Relaxed surfaces of C7Ta8Zr3 (P-3m1)

Miller indices refer to the conventional cell with roughly a = 3.2 Å, c = 27.7 Å. A slab's termination, or an adsorbate's site, needn't be the most stable one. Unless it was free, the lattice is the bulk crystal's, which may come from another functional.

A (10-16) slab (35 C, 40 Ta and 15 Zr atoms), relaxed in PBEsol:
90
Lattice="3.157 0 0 0 32.2355 0 0 0 24.9849" pbc="T T F"
C 0 9.517 7.628
C 1.579 18.421 7.57
Ta 0 19.821 7.643
C 1.579 0.624 7.707
C 0 6.058 7.75
Ta 1.579 10.917 7.689
C 1.579 14.955 7.67
Zr 0 16.699 7.699
Ta 0 2.023 7.769
Zr 1.579 7.799 7.77
C 0 23.87 7.788
C 1.579 29.397 7.827
Zr 0 31.141 7.848
Ta 1.579 25.336 7.892
Ta 0 13.562 8.008
Ta 1.579 4.668 8.09
Ta 1.579 22.398 8.074
Ta 0 28.011 8.168
Ta 1.579 18.425 9.823
Ta 0 9.535 9.888
C 0 16.96 9.95
Ta 1.579 0.643 9.967
C 1.579 8.072 10.026
Zr 0 6.402 10.142
C 0 13.571 10.106
Zr 1.579 15.289 10.061
Ta 0 23.997 10.089
C 0 31.417 10.105
C 1.579 4.681 10.188
C 1.579 22.475 10.204
Zr 1.579 29.746 10.221
Ta 1.579 12.085 10.323
Ta 0 20.947 10.324
C 0 28.026 10.266
Ta 0 3.194 10.404
Ta 1.579 26.545 10.494
Ta 0 17.045 12.138
Ta 1.579 8.159 12.22
C 1.579 15.576 12.337
Ta 0 31.502 12.3
C 0 6.689 12.423
Zr 0 13.874 12.41
Ta 1.579 22.622 12.366
Zr 1.579 4.987 12.492
C 1.579 12.175 12.481
C 0 21.105 12.492
C 1.579 30.035 12.504
C 0 3.285 12.561
Ta 1.579 19.588 12.619
C 1.579 26.634 12.648
Zr 0 28.336 12.575
Ta 0 10.707 12.685
Ta 1.579 1.816 12.765
Ta 0 25.165 12.847
Ta 1.579 15.665 14.491
Ta 0 6.781 14.581
C 0 14.184 14.719
Ta 0 21.263 14.661
Ta 1.579 30.125 14.661
Zr 0 3.573 14.842
C 1.579 5.293 14.797
Zr 1.579 12.464 14.764
C 1.579 19.735 14.78
C 0 10.793 14.88
Ta 0 18.213 14.896
Zr 1.579 26.92 14.923
C 0 28.639 14.879
C 1.579 1.902 14.959
Ta 1.579 9.331 15.017
C 0 25.25 15.035
Ta 0 0.439 15.097
Ta 1.579 23.785 15.162
Ta 0 14.199 16.817
Ta 1.579 5.307 16.895
Ta 1.579 19.811 16.911
Ta 0 28.648 16.977
Zr 0 11.069 17.137
Ta 1.579 16.874 17.093
Zr 1.579 2.175 17.215
C 0 3.916 17.235
Ta 0 7.951 17.216
C 1.579 12.813 17.158
C 0 18.34 17.197
C 1.579 9.351 17.278
Ta 0 22.389 17.341
Zr 0 25.511 17.286
C 1.579 27.255 17.315
Ta 1.579 31.293 17.296
C 0 0.457 17.357
C 1.579 23.789 17.415

A (0001) slab (7 C, 8 Ta and 3 Zr atoms), relaxed in PBEsol with the first 11 atoms held:
18
Lattice="3.157 0 0 -1.5785 2.734 0 0 0 40.3292" pbc="T T F"
Ta 0 1.823 12.368
C 0 0 13.521
Zr 1.579 0.911 14.969
C 0 1.823 16.414
Ta 0 0 17.57
Ta 1.579 0.911 19.996
C 0 1.823 21.154
Zr 0 0 22.598
C 1.579 0.911 24.043
Ta 0 1.823 25.201
Ta 0 0 27.627
Ta 0 1.823 7.519
C 0 0 8.704
Ta 1.579 0.911 9.924
C 1.579 0.911 28.772
Zr 0 1.823 30.216
C 0 0 31.698
Ta 1.579 0.911 32.768
